Relaxed point defects in PbGe2I6 (R-3m)

Each is one defect in a periodic cell, named by the atoms that it adds and removes. Nearby atoms may have rearranged, and its site needn't be the most stable one. Unless it was free, the lattice is the bulk crystal's, which may come from another functional.

One interstitial H atom (Ge14HI42Pb7, charge +1), relaxed in r2SCAN+rVV10:
64
Lattice="2.1568 -11.2071 0 10.784 -3.7357 0 -2.1568 1.2452 20.9935" pbc="T T T"
Pb 10.779 -11.204 0.004
Pb 8.626 -7.467 -0.002
Pb 6.468 -3.734 0.001
Pb 10.781 -3.738 0.004
I 10.782 -13.687 2.036
I 4.309 -9.953 2.024
I 8.619 -9.953 2.027
I 2.162 -6.217 2.02
I 6.468 -6.223 2.021
I 10.786 -6.224 2.029
I 4.31 -2.486 2.026
I 6.442 -11.163 5.385
I 10.799 -11.066 5.394
I 4.328 -7.404 5.391
I 8.65 -7.419 5.424
I 2.158 -3.68 5.437
I 6.492 -3.696 5.388
I 0.012 0.066 5.408
Ge 8.571 -12.416 7.135
Ge 10.796 -8.82 7.071
Ge 2.22 -8.682 7.112
Ge 6.509 -8.615 7.088
Ge 4.291 -4.951 7.101
Ge 8.558 -4.858 7.092
Ge 2.208 -1.124 7.074
I 10.75 -13.629 8.814
I 8.601 -9.957 8.822
I 4.308 -9.883 8.814
I 2.173 -6.204 8.829
I 6.469 -6.195 8.821
I 4.332 -2.43 8.815
I -0.009 -2.375 8.97
H 0.007 -1.195 10.533
I 0.02 -0.069 12.016
I 6.472 -11.2 12.171
I 10.779 -11.184 12.165
I 8.649 -7.492 12.173
I 4.33 -7.422 12.172
I 2.202 -3.75 12.184
I 6.455 -3.759 12.179
Ge 4.37 -4.97 13.847
Ge 8.669 -12.444 13.899
Ge 6.435 -8.788 13.908
Ge 2.142 -8.526 13.926
Ge 8.563 -5.069 13.931
Ge -0.064 -4.941 13.881
Ge 2.26 -1.315 13.911
I 10.777 -13.707 15.565
I 4.309 -9.97 15.572
I 8.616 -9.981 15.594
I 2.144 -6.313 15.611
I 6.504 -6.229 15.606
I -0.01 -2.512 15.589
I 4.304 -2.48 15.607
I 2.155 -3.743 18.949
I 6.464 -11.206 18.966
I -0.014 -7.484 18.966
I 4.318 -7.474 18.959
I 8.624 -7.479 18.964
I 6.466 -3.734 18.959
I -0.008 0.002 18.953
Pb 4.307 -9.961 20.989
Pb 2.152 -6.226 20.986
Pb -0.003 -2.487 20.987

One interstitial H atom (Ge14HI42Pb7, charge -1), loosely relaxed in r2SCAN+rVV10:
64
Lattice="2.1568 -11.2071 0 10.784 -3.7357 0 -2.1568 1.2452 20.9935" pbc="T T T"
Pb 6.482 -11.219 0.017
Pb 10.792 -11.184 0.025
Pb 4.309 -7.473 0.039
Pb 8.613 -7.472 0.006
Pb 2.155 -3.73 0.032
Pb 6.479 -3.731 0.031
I 10.837 -13.676 1.99
I 4.316 -10.019 1.985
I 8.624 -9.95 2.044
I 2.156 -6.211 2.047
I 6.473 -6.227 2.03
I 10.739 -6.188 1.983
I 4.329 -2.485 2.033
H 4.292 -4.982 4.187
I 4.315 -7.849 5.32
I 6.788 -3.561 5.328
I 1.845 -3.515 5.333
I 6.499 -11.288 5.439
I 10.838 -11.129 5.42
I 8.539 -7.448 5.42
I 0.01 -0.008 5.457
Ge 4.309 -4.981 5.801
Ge 8.558 -12.469 7.222
Ge 10.828 -8.773 7.212
Ge 2.118 -8.706 7.186
Ge 6.489 -8.646 7.219
Ge 8.631 -5.031 7.193
Ge 2.185 -1.225 7.207
I 6.466 -6.25 8.779
I 2.129 -6.225 8.763
I 4.328 -2.488 8.774
I 10.767 -13.738 8.905
I 8.63 -9.974 8.899
I 4.284 -9.909 8.908
I 0.016 -2.503 8.912
I 6.472 -11.202 12.178
I 10.795 -11.207 12.176
I 8.627 -7.461 12.18
I 4.31 -7.444 12.169
I 2.18 -3.738 12.167
I 6.466 -3.744 12.175
I 0.002 0.003 12.191
Ge 8.625 -12.452 13.868
Ge 2.148 -8.711 13.873
Ge 6.465 -8.714 13.865
Ge 0.001 -4.976 13.864
Ge 4.309 -4.98 13.871
Ge 8.622 -4.99 13.874
Ge 2.165 -1.242 13.872
I 10.774 -13.702 15.595
I 4.312 -9.97 15.593
I 8.619 -9.964 15.587
I 2.142 -6.227 15.602
I 6.463 -6.242 15.597
I -0.004 -2.504 15.593
I 4.308 -2.492 15.599
I 6.483 -11.206 18.98
I 4.29 -7.482 18.977
I 8.632 -7.46 18.971
I 0.004 -7.441 18.957
I 2.161 -3.737 18.986
I 6.446 -3.745 18.954
I 0.012 -0.013 18.957
Pb 10.785 -13.694 20.944

One interstitial H atom (Ge14HI42Pb7, atomic moments summing to 0.7 μB), loosely relaxed in r2SCAN+rVV10:
64
Lattice="2.1568 -11.2071 0 10.784 -3.7357 0 -2.1568 1.2452 20.9935" pbc="T T T"
I 10.817 -13.676 2.013
I 4.322 -9.985 2.021
I 8.633 -9.955 2.041
I 2.12 -6.252 2.004
I 6.514 -6.247 2.005
I 10.769 -6.209 2.007
I 4.321 -2.437 2.003
H 4.301 -4.967 3.692
Ge 4.314 -4.951 5.266
I 1.939 -3.614 5.348
I 6.685 -3.616 5.344
I 4.32 -7.672 5.375
I 6.482 -11.234 5.462
I 10.8 -11.17 5.469
I 8.598 -7.459 5.473
I -0.001 0.01 5.469
Ge 8.468 -12.428 7.27
Ge 10.845 -8.859 7.284
Ge 1.987 -8.727 7.273
Ge 6.57 -8.6 7.289
Ge 8.71 -5.115 7.274
Ge 2.218 -1.095 7.257
I 2.123 -6.253 8.836
I 6.5 -6.245 8.831
I 4.295 -2.468 8.797
I 10.747 -13.716 8.923
I 8.622 -9.982 8.925
I 4.298 -9.93 8.914
I 0.018 -2.502 8.918
I 6.469 -11.199 12.208
I 10.782 -11.209 12.207
I 4.311 -7.464 12.188
I 8.638 -7.472 12.21
I 2.17 -3.734 12.186
I 6.465 -3.736 12.189
I 0.003 0.006 12.204
Ge 8.623 -12.454 13.902
Ge 2.152 -8.716 13.904
Ge 6.465 -8.72 13.901
Ge -0.004 -4.98 13.899
Ge 4.307 -4.983 13.902
Ge 8.618 -4.978 13.905
Ge 2.151 -1.25 13.904
I 10.776 -13.707 15.613
I 4.305 -9.97 15.607
I 8.618 -9.969 15.606
I 2.152 -6.233 15.613
I 6.462 -6.231 15.611
I -0.01 -2.499 15.606
I 4.299 -2.502 15.612
I 6.472 -11.217 18.954
I 0.002 -7.467 18.958
I 4.314 -7.471 18.955
I 8.634 -7.475 18.951
I 2.156 -3.741 18.965
I 6.472 -3.741 18.952
I 0.005 -0.004 18.955
Pb 0.006 -9.96 20.979
Pb 8.61 -9.969 20.977
Pb 4.323 -9.942 20.975
Pb 2.16 -6.237 20.991
Pb 6.488 -6.237 20.974
Pb 0 -2.487 20.987
Pb 4.328 -2.49 20.99

One interstitial Co atom (CoGe14I42Pb7, charge +3, atomic moments summing to 3.6 μB), relaxed in r2SCAN+rVV10:
64
Lattice="2.1568 -11.2071 0 10.784 -3.7357 0 -2.1568 1.2452 20.9935" pbc="T T T"
I 10.792 -13.699 2.005
I 4.311 -9.968 2.006
I 8.626 -9.959 2.004
I 2.155 -6.216 2.008
I 6.466 -6.224 2.002
I 10.782 -6.219 2.002
I 4.321 -2.48 2.006
I 4.312 -7.526 5.33
I 2.112 -3.678 5.329
I 6.517 -3.687 5.334
I 6.478 -11.168 5.4
I 10.783 -11.195 5.395
I 8.636 -7.46 5.393
I 0.007 0.019 5.421
Ge 4.301 -4.976 6.903
Ge 8.787 -12.382 7.057
Ge 6.434 -8.871 7.063
Ge 2.278 -8.722 7.114
Ge 10.662 -8.585 7.061
Ge 8.584 -4.843 7.106
Ge 2.063 -1.33 7.113
I 10.798 -13.676 8.816
I 4.31 -9.985 8.822
I 8.621 -9.957 8.806
I -0.035 -2.47 8.82
I 2.31 -6.158 8.871
I 6.335 -6.085 8.87
I 4.271 -2.666 8.858
Co 4.316 -4.978 10.479
I 6.479 -11.182 12.126
I 10.767 -11.225 12.134
I 8.663 -7.488 12.137
I 4.357 -7.293 12.096
I 2.3 -3.872 12.085
I 6.318 -3.802 12.085
I 0.006 -0.001 12.151
Ge 8.505 -12.438 13.837
Ge 6.561 -8.626 13.84
Ge 2.001 -8.78 13.898
Ge 0.046 -5.118 13.851
Ge 8.751 -5.105 13.892
Ge 2.196 -1.084 13.892
Ge 4.33 -4.982 14.051
I 8.623 -9.975 15.53
I 10.787 -13.705 15.555
I 4.31 -9.997 15.565
I 2.11 -6.269 15.623
I 6.517 -6.282 15.622
I -0.011 -2.496 15.559
I 4.311 -2.433 15.621
I 6.476 -11.201 18.961
I -0.014 -7.48 18.958
I 4.318 -7.478 18.962
I 8.637 -7.475 18.965
I 2.156 -3.739 18.964
I 6.477 -3.741 18.952
I 0.005 -0.008 18.963
Pb 4.314 -9.961 20.981
Pb 8.627 -9.96 20.986
Pb 2.151 -6.233 20.979
Pb 6.471 -6.227 20.979
Pb 0.004 -2.486 20.984
Pb 4.318 -2.488 20.977
Pb -2.155 1.242 20.975

One interstitial Co atom (CoGe14I42Pb7, charge +1, atomic moments summing to 1.9 μB), loosely relaxed in r2SCAN+rVV10:
64
Lattice="2.1568 -11.2071 0 10.784 -3.7357 0 -2.1568 1.2452 20.9935" pbc="T T T"
I 10.78 -13.669 2.011
I 4.33 -9.937 2.019
I 8.633 -9.936 2.006
I 2.155 -6.226 1.986
I 6.494 -6.189 1.993
I 4.315 -2.48 2.03
I 10.803 -6.196 2.059
I 4.511 -7.386 5.226
I -0.06 0.071 5.338
I 6.519 -11.216 5.369
I 10.668 -11.1 5.355
I 8.618 -7.425 5.399
I 2.158 -4.007 5.413
I 6.443 -3.683 5.419
Co 2.279 -6.829 6.386
Ge 8.535 -12.453 7.085
Ge 2.131 -9.086 7.145
Ge 6.584 -8.717 7.088
Ge 8.526 -5.015 7.095
Ge 2.207 -1.315 7.146
Ge 4.266 -5.083 7.158
Ge 10.696 -8.671 7.261
I 10.855 -13.676 8.818
I 4.254 -10.068 8.757
I 6.519 -6.285 8.845
I -0.002 -2.42 8.823
I 4.237 -2.395 8.842
I 8.567 -9.947 8.876
I 2.071 -6.128 8.945
I 4.323 -7.462 12.146
I 6.487 -3.701 12.134
I 6.466 -11.172 12.178
I 10.792 -11.186 12.178
I 8.648 -7.455 12.176
I 2.159 -3.698 12.175
I 0.02 0.024 12.179
Ge 8.631 -12.443 13.89
Ge 2.168 -8.697 13.892
Ge 6.474 -8.701 13.894
Ge 0.003 -4.96 13.893
Ge 4.313 -4.963 13.882
Ge 8.629 -4.966 13.89
Ge 2.154 -1.221 13.9
I 10.776 -13.687 15.587
I 4.31 -9.949 15.593
I 8.625 -9.95 15.59
I 2.172 -6.211 15.594
I 6.463 -6.204 15.586
I -0.01 -2.478 15.592
I 4.314 -2.491 15.586
I 6.464 -11.196 18.938
I 0.005 -7.462 18.946
I 8.626 -7.445 18.947
I 2.151 -3.72 18.947
I 4.334 -7.457 18.964
I 6.476 -3.72 18.962
I 0 0.025 18.958
Pb 8.621 -9.945 20.945
Pb 4.322 -9.952 20.976
Pb 0.002 -9.94 20.982
Pb 2.167 -6.21 20.956
Pb 6.487 -6.204 20.981
Pb 0.004 -2.468 20.972
Pb 4.313 -2.465 20.961

One interstitial Co atom (CoGe14I42Pb7, charge -1), loosely relaxed in r2SCAN+rVV10:
64
Lattice="2.1568 -11.2071 0 10.784 -3.7357 0 -2.1568 1.2452 20.9935" pbc="T T T"
Pb 6.469 -11.195 0.008
Pb 10.788 -11.193 0.004
Pb 4.304 -7.477 0.005
Pb 8.63 -7.476 0.015
Pb 2.149 -3.733 0.011
Pb 6.47 -3.735 0.001
I 10.827 -13.678 1.977
I 4.313 -9.96 2.011
I 8.637 -9.972 2.018
I 2.168 -6.211 2.018
I 6.46 -6.243 1.998
I 10.773 -6.215 2.024
I 4.302 -2.465 1.994
I 6.574 -3.653 5.018
I 6.409 -11.154 5.408
I 10.945 -11.187 5.367
I 8.548 -7.569 5.371
I 4.319 -7.523 5.408
I 2.133 -3.58 5.375
I 0.089 0.04 5.41
Ge 8.632 -12.683 7.077
Ge 6.52 -8.833 7.106
Ge 2.217 -8.622 7.085
Ge 8.401 -4.964 7.094
Ge 4.369 -4.91 7.103
Ge 2.036 -1.224 7.11
Ge 10.791 -8.723 7.187
Co 6.352 -3.841 7.51
I 10.685 -13.761 8.876
I 4.317 -9.957 8.905
I 8.637 -9.843 8.87
I 2.016 -6.324 8.916
I 0.11 -2.572 8.897
I 4.416 -2.518 8.942
I 6.448 -6.137 8.981
I 6.489 -11.208 12.195
I 10.768 -11.218 12.206
I 4.313 -7.455 12.2
I 8.637 -7.453 12.202
I 2.187 -3.741 12.2
I 6.477 -3.724 12.245
I -0.001 0.001 12.191
Ge 8.631 -12.447 13.906
Ge 2.147 -8.725 13.892
Ge 6.47 -8.704 13.887
Ge 0 -4.983 13.894
Ge 4.304 -4.98 13.904
Ge 8.631 -4.986 13.901
Ge 2.17 -1.248 13.886
I 10.782 -13.703 15.621
I 4.311 -9.967 15.601
I 8.622 -9.949 15.613
I 2.141 -6.239 15.617
I 6.468 -6.241 15.62
I 0.003 -2.505 15.607
I 4.295 -2.496 15.624
I 6.472 -11.205 18.972
I -0.013 -7.474 18.966
I 4.313 -7.473 18.971
I 8.624 -7.471 18.963
I 2.155 -3.737 18.971
I 6.467 -3.743 18.968
I 0.009 -0.002 18.963
Pb -2.143 1.238 20.988

One interstitial Co atom (CoGe14I42Pb7, atomic moments summing to 1.1 μB), relaxed in r2SCAN+rVV10:
64
Lattice="2.1568 -11.2071 0 10.784 -3.7357 0 -2.1568 1.2452 20.9935" pbc="T T T"
I 10.79 -13.665 1.997
I 4.319 -9.953 1.977
I 8.635 -9.944 2.006
I 2.161 -6.201 1.988
I 6.49 -6.198 1.982
I 10.787 -6.2 2.003
I 4.322 -2.484 1.979
I 4.465 -7.499 5.188
I 6.48 -11.23 5.335
I 8.628 -7.411 5.346
I 6.496 -3.654 5.337
I 10.84 -11.055 5.402
I 2.116 -3.675 5.355
I -0.032 0.069 5.399
Co 2.4 -7.012 6.531
Ge 4.129 -5.19 7.039
Ge 8.559 -12.542 7.096
Ge 6.567 -8.771 7.106
Ge 10.701 -8.555 7.127
Ge 8.516 -4.929 7.085
Ge 2.216 -1.255 7.103
Ge 2.213 -9.068 7.409
I 8.655 -9.915 8.813
I 6.4 -6.314 8.767
I -0.045 -2.373 8.825
I 4.293 -2.419 8.794
I 10.524 -13.786 8.916
I 4.54 -10.03 8.893
I 2.061 -6.032 8.934
I 6.489 -11.19 12.2
I 10.791 -11.198 12.179
I 4.313 -7.453 12.182
I 8.628 -7.452 12.174
I 2.168 -3.707 12.186
I 6.447 -3.741 12.196
I 0.006 0.028 12.178
Ge 8.618 -12.448 13.902
Ge 2.149 -8.704 13.895
Ge 6.479 -8.705 13.891
Ge 0.006 -4.968 13.885
Ge 4.31 -4.974 13.895
Ge 8.621 -4.977 13.893
Ge 2.153 -1.216 13.899
I 10.775 -13.696 15.601
I 4.308 -9.958 15.601
I 8.624 -9.958 15.598
I 2.137 -6.222 15.608
I 6.464 -6.22 15.605
I -0.006 -2.486 15.597
I 4.306 -2.481 15.604
I 6.471 -11.194 18.943
I 0.001 -7.452 18.935
I 8.63 -7.452 18.939
I 2.161 -3.723 18.946
I 6.468 -3.723 18.946
I 0.004 0.016 18.941
I 4.319 -7.456 18.952
Pb -0.002 -9.942 20.966
Pb 4.321 -9.948 20.969
Pb 8.629 -9.944 20.965
Pb 2.16 -6.21 20.965
Pb 6.481 -6.213 20.971
Pb 0.002 -2.469 20.963
Pb 4.323 -2.469 20.964

One interstitial Co atom (CoGe14I42Pb7, charge +2, atomic moments summing to 1 μB), relaxed in r2SCAN+rVV10:
64
Lattice="2.1568 -11.2071 0 10.784 -3.7357 0 -2.1568 1.2452 20.9935" pbc="T T T"
Pb 6.473 -11.205 -0.001
Pb 10.788 -11.202 0.019
Pb 4.31 -7.473 -0.002
Pb 2.162 -3.73 0.005
I 10.789 -13.701 2.025
I 4.308 -9.964 2.028
I 8.626 -9.948 2.035
I 2.171 -6.214 2.044
I 6.476 -6.23 2.033
I 10.781 -6.216 2.024
I 4.328 -2.476 2.04
I 10.815 -11.155 5.441
I 6.484 -11.128 5.425
I 4.309 -7.522 5.392
I 2.095 -3.651 5.368
I 6.546 -3.678 5.375
I 8.674 -7.437 5.457
I -0.05 0.083 5.462
Ge 4.305 -4.929 6.962
Ge 8.777 -12.354 7.078
Ge 6.43 -8.868 7.113
Ge 2.283 -8.715 7.126
Ge 10.677 -8.553 7.094
Ge 8.59 -4.778 7.149
Ge 2.116 -1.331 7.157
I 8.627 -9.953 8.845
I 4.268 -2.56 8.827
I 10.768 -13.648 8.868
I 4.319 -9.985 8.857
I 6.274 -6.047 8.941
I -0.004 -2.441 8.86
I 2.378 -6.118 8.967
Co 4.313 -4.985 10.494
I 2.352 -3.921 12.041
I 6.244 -3.849 12.022
I 10.802 -11.261 12.125
I 6.467 -11.196 12.129
I 8.636 -7.522 12.121
I -0.002 -0.012 12.146
I 4.364 -7.408 12.16
Ge 6.519 -8.634 13.828
Ge 0.04 -5.186 13.841
Ge 8.499 -12.458 13.865
Ge 2.008 -8.823 13.913
Ge 8.738 -5.149 13.895
Ge 2.201 -1.095 13.877
Ge 4.321 -5.04 14.026
I 8.677 -10.046 15.525
I -0.041 -2.533 15.528
I 10.753 -13.758 15.553
I 4.306 -10.042 15.564
I 2.08 -6.29 15.614
I 6.534 -6.317 15.62
I 4.313 -2.445 15.596
I 6.463 -3.747 18.941
I 6.483 -11.205 18.971
I -0.006 -7.472 18.964
I 4.303 -7.48 18.951
I 8.636 -7.478 18.968
I 2.149 -3.739 18.955
I 0.005 -0.012 18.958
Pb 6.47 -6.23 20.986
Pb 4.317 -2.494 20.99
Pb 8.626 -2.495 20.973

One interstitial B atom (BGe14I42Pb7, charge +3), loosely relaxed in r2SCAN+rVV10:
64
Lattice="2.1568 -11.2071 0 10.784 -3.7357 0 -2.1568 1.2452 20.9935" pbc="T T T"
Pb 6.473 -11.2 0.02
Pb 10.788 -11.211 0.015
Pb 4.307 -7.475 0.018
Pb 8.623 -7.466 0.005
Pb 2.158 -3.737 0.023
Pb 6.474 -3.734 0.022
Pb 0 -0.007 0.009
I 10.798 -13.703 2.078
I 4.305 -9.957 2.069
I 8.641 -9.943 2.055
I 2.152 -6.226 2.062
I 6.459 -6.235 2.067
I 10.785 -6.232 2.051
I 4.318 -2.475 2.072
I 10.784 -11.211 5.325
I 6.515 -11.109 5.324
I 4.227 -7.467 5.328
I 8.63 -7.449 5.332
I 2.174 -3.727 5.331
I 6.47 -3.719 5.283
I 0.048 -0.072 5.328
Ge 8.692 -12.384 6.864
Ge 8.643 -5.08 6.874
Ge 4.223 -4.947 6.865
Ge 10.788 -8.712 7.049
Ge 2.324 -8.509 7.041
Ge 6.546 -8.975 7.066
Ge 1.889 -1.189 7.056
I 4.303 -9.975 8.79
I 8.626 -9.975 8.762
I 2.161 -6.226 8.769
I -0.025 -2.489 8.767
I 10.477 -13.818 8.971
I 6.49 -5.909 8.981
I 4.562 -2.692 8.971
B 6.464 -3.739 9.71
I 6.477 -3.729 11.924
I 6.464 -11.206 12.176
I 10.781 -11.141 12.188
I 4.331 -7.487 12.179
I 8.693 -7.499 12.191
I 2.117 -3.772 12.191
I 0.013 0.015 12.176
Ge 2.127 -8.83 13.932
Ge 6.389 -8.646 13.928
Ge 0.006 -4.985 13.856
Ge 2.253 -1.226 13.923
Ge 8.611 -12.232 13.997
Ge 4.138 -5.109 14.015
Ge 8.819 -5.083 14.002
I 10.799 -13.709 15.606
I 4.304 -9.981 15.611
I 6.461 -6.254 15.611
I 4.285 -2.493 15.603
I 8.603 -10.022 15.652
I 2.198 -6.23 15.655
I -0.041 -2.457 15.651
I 6.462 -11.215 19.013
I 0.004 -7.482 18.995
I 4.307 -7.473 19.004
I 8.624 -7.476 19.004
I 2.158 -3.739 19.01
I 6.465 -3.731 18.99
I 0.003 -0.007 19.009

One interstitial B atom (BGe14I42Pb7, charge +1), loosely relaxed in r2SCAN+rVV10:
64
Lattice="2.1568 -11.2071 0 10.784 -3.7357 0 -2.1568 1.2452 20.9935" pbc="T T T"
Pb 4.354 -7.435 0.007
I 10.742 -6.135 1.897
I 4.408 -2.431 1.912
I 10.858 -13.617 1.972
I 4.351 -9.969 1.962
I 8.655 -9.913 1.996
I 2.196 -6.16 2.017
I 6.513 -6.191 2.071
I 2.088 -3.219 4.861
I 6.629 -3.541 5.319
I 0.046 0.077 5.331
I 6.65 -11.233 5.357
I 4.343 -7.709 5.38
I 8.937 -7.667 5.445
I 11.2 -11.049 5.699
Ge 3.352 -4.979 6.532
Ge 2.354 -1.184 6.816
Ge 8.494 -12.719 7.144
B 1.409 -5.792 7.123
Ge 8.431 -4.871 7.122
Ge 2.412 -9.04 7.172
Ge 6.439 -8.595 7.204
Ge 10.468 -8.359 7.482
I 4.16 -2.705 8.617
I 6.431 -6.195 8.714
I 10.753 -13.934 8.876
I 4.559 -10.026 8.892
I 8.753 -9.761 8.95
I 0.012 -2.46 8.878
I 1.961 -6.607 9.13
I 6.538 -11.286 12.168
I 4.335 -7.514 12.175
I 8.657 -7.492 12.208
I 2.176 -3.801 12.181
I 6.466 -3.79 12.19
I 0.041 -0.066 12.167
I 10.746 -11.309 12.251
Ge 8.621 -12.545 13.941
Ge 2.169 -8.779 13.928
Ge 6.492 -8.785 13.908
Ge 4.314 -5.051 13.903
Ge -0.013 -5.034 13.923
Ge 8.635 -5.041 13.908
Ge 2.176 -1.327 13.897
I 10.811 -13.767 15.623
I 4.342 -10.034 15.594
I 8.613 -10.003 15.616
I 2.154 -6.309 15.603
I 6.479 -6.298 15.596
I 0.015 -2.552 15.604
I 4.28 -2.583 15.624
I 0.043 -7.362 18.926
I 4.279 -7.433 18.885
I 8.634 -7.419 18.94
I 6.516 -3.728 18.88
I 0.039 0.017 18.913
I 6.532 -11.205 18.95
I 2.19 -3.709 18.968
Pb 0.028 -9.888 20.864
Pb 4.355 -9.909 20.901
Pb 6.447 -6.194 20.903
Pb 0.027 -2.444 20.937
Pb 8.656 -9.904 20.963
Pb 4.389 -2.478 20.952

One interstitial B atom (BGe14I42Pb7, charge -1, atomic moments summing to 1.3 μB), loosely relaxed in r2SCAN+rVV10:
64
Lattice="2.1568 -11.2071 0 10.784 -3.7357 0 -2.1568 1.2452 20.9935" pbc="T T T"
I 10.812 -13.69 1.938
I 2.167 -6.224 1.921
I 4.327 -9.967 1.973
I 8.639 -9.943 1.965
I 6.485 -6.199 1.961
I 10.798 -6.223 1.956
I 4.335 -2.483 1.961
I 10.774 -11.189 5.093
I 4.271 -7.487 5.098
I 2.151 -3.75 5.102
I 6.446 -11.221 5.255
I 8.485 -7.37 5.259
I 6.577 -3.681 5.259
I -0.064 -0.141 5.265
Ge 2.065 -8.226 6.887
Ge 3.894 -5.28 6.877
Ge 0.412 -5.182 6.884
Ge 8.599 -4.988 6.906
Ge 8.523 -12.586 7.056
Ge 6.57 -8.73 7.059
Ge 2.06 -1.135 7.054
B 2.123 -6.227 7.739
I 10.762 -13.56 8.673
I 4.224 -9.977 8.661
I 8.619 -9.936 8.675
I 6.284 -6.314 8.675
I 0.077 -2.599 8.664
I 4.284 -2.557 8.664
I 2.145 -6.221 9.87
I 8.643 -7.489 12.219
I 6.49 -3.709 12.217
I 0.057 -0.011 12.219
I 10.674 -11.265 12.312
I 6.505 -11.201 12.283
I 4.452 -7.55 12.284
I 2.181 -3.58 12.303
Ge 8.646 -4.982 13.891
Ge 8.655 -12.46 13.968
Ge 2.218 -8.764 13.972
Ge 6.488 -8.715 13.954
Ge -0.047 -4.99 13.979
Ge 4.359 -4.926 13.978
Ge 2.166 -1.248 13.964
I 2.172 -6.243 15.63
I 6.494 -6.179 15.648
I 10.836 -13.753 15.657
I 8.717 -9.989 15.714
I 4.302 -9.875 15.713
I 4.268 -2.57 15.717
I -0.043 -2.514 15.654
I 6.469 -11.202 18.916
I 0.023 -7.476 18.944
I 4.331 -7.469 18.941
I 8.636 -7.458 18.944
I 2.155 -3.748 18.95
I 6.488 -3.728 18.939
I 0.026 -0.001 18.93
Pb 8.632 -9.959 20.938
Pb 4.326 -2.482 20.947
Pb 0.024 -9.961 20.954
Pb 4.332 -9.956 20.964
Pb 2.184 -6.231 20.96
Pb 6.483 -6.214 20.96
Pb 0.012 -2.475 20.954

One interstitial B atom (BGe14I42Pb7, charge -3), relaxed in r2SCAN+rVV10:
64
Lattice="2.1568 -11.2071 0 10.784 -3.7357 0 -2.1568 1.2452 20.9935" pbc="T T T"
Pb 3.922 -7.284 0.006
Pb 2.157 -4.244 0.166
I 10.889 -13.621 1.907
I 4.283 -9.966 1.93
I 8.69 -9.905 1.899
I 6.373 -6.163 1.898
I 10.642 -6.235 1.854
I 4.411 -2.439 1.879
I 2.199 -5.9 3.093
I 2.088 -2.854 4.997
B 2.283 -5.122 5.221
I 8.487 -7.439 5.382
I 6.427 -3.788 5.376
I 10.726 -11.603 5.458
I 6.649 -11.126 5.502
I 4.406 -7.859 5.495
I -0.052 0.059 5.484
Ge 0.567 -5.373 6.484
Ge 3.94 -5.338 6.522
Ge 8.516 -5.117 7.15
Ge 8.465 -12.566 7.271
Ge 2.112 -8.893 7.3
Ge 6.729 -8.741 7.293
Ge 2.095 -1.143 7.37
I 0.043 -2.489 8.804
I 2.053 -6.333 8.851
I 4.152 -2.517 8.893
I 10.744 -13.818 8.966
I 8.657 -10.135 8.952
I 6.619 -6.303 8.956
I 4.285 -9.908 9.057
I 6.48 -11.228 12.182
I 10.792 -11.233 12.184
I 4.32 -7.457 12.171
I 8.667 -7.502 12.169
I 2.151 -3.765 12.165
I 6.463 -3.743 12.174
I 0.013 -0.013 12.18
Ge 8.625 -12.479 13.882
Ge 6.476 -8.75 13.875
Ge 2.153 -8.732 13.865
Ge 0.001 -4.987 13.873
Ge 4.296 -4.993 13.874
Ge 8.625 -5.015 13.867
Ge 2.162 -1.238 13.873
I 10.785 -13.733 15.58
I 4.317 -10 15.582
I 8.605 -9.986 15.591
I 2.158 -6.251 15.587
I 6.472 -6.256 15.574
I -0.015 -2.514 15.585
I 4.294 -2.513 15.59
I -0.003 -7.49 18.8
I 4.259 -7.491 18.78
I 6.488 -3.736 18.818
I 6.47 -11.191 18.859
I 8.618 -7.402 18.894
I 2.16 -3.691 18.915
I 0.031 -0.072 18.926
Pb 4.332 -9.926 20.828
Pb 6.298 -6.232 20.868
Pb 4.384 -2.378 20.916
Pb -2.089 1.183 20.882
Pb 9.009 -9.765 20.975

One interstitial B atom (BGe14I42Pb7, charge -2, atomic moments summing to 0.6 μB), loosely relaxed in r2SCAN+rVV10:
64
Lattice="2.1568 -11.2071 0 10.784 -3.7357 0 -2.1568 1.2452 20.9935" pbc="T T T"
I 10.899 -13.614 1.846
I 6.481 -6.364 1.848
I 4.234 -2.438 1.884
I 4.317 -9.963 1.999
I 8.66 -10.001 1.976
I 2.182 -6.186 1.969
I 10.743 -6.212 1.981
I 6.638 -3.835 4.378
I 6.529 -11.258 5.538
I 10.816 -11.294 5.525
I 8.568 -7.557 5.488
I 4.327 -7.425 5.543
I 2.262 -3.627 5.473
I 0.059 0.012 5.475
B 6.278 -3.619 6.507
Ge 8.378 -12.874 7.245
Ge 6.551 -8.686 7.181
Ge 2.157 -8.6 7.186
Ge 4.508 -4.476 7.229
Ge 1.959 -1.164 7.164
Ge 10.728 -8.736 7.318
Ge 7.975 -4.609 7.361
I 0.099 -2.579 8.943
I 4.299 -9.981 8.963
I 8.65 -9.798 8.979
I 1.992 -6.326 8.992
I 6.439 -6.322 9.113
I 10.84 -13.706 9.154
I 4.283 -2.436 9.184
I 6.523 -11.206 12.227
I 10.794 -11.224 12.238
I 4.324 -7.492 12.224
I 8.686 -7.475 12.231
I 2.179 -3.779 12.229
I 6.503 -3.759 12.249
I 0.05 -0.043 12.223
Ge 8.655 -12.485 13.929
Ge 2.184 -8.733 13.906
Ge 6.503 -8.733 13.905
Ge 0.016 -5.009 13.909
Ge 4.331 -5 13.918
Ge 8.669 -5.016 13.914
Ge 2.173 -1.264 13.9
I 10.804 -13.733 15.647
I 4.341 -9.992 15.624
I 8.613 -9.993 15.644
I 2.172 -6.284 15.643
I 6.492 -6.25 15.63
I 0.047 -2.509 15.638
I 4.324 -2.541 15.658
I 8.659 -7.455 18.819
I -0.044 -7.525 18.869
I 4.302 -7.443 18.894
I 0.056 -0.015 18.883
I 6.473 -11.217 18.959
I 2.153 -3.736 18.966
I 6.46 -3.746 18.965
Pb 8.658 -9.901 20.901
Pb 2.106 -6.274 20.929
Pb 6.51 -6.287 20.915
Pb -0.043 -2.475 20.946
Pb -2.098 1.222 20.928
Pb 4.304 -9.92 20.959
Pb 4.313 -2.492 20.974
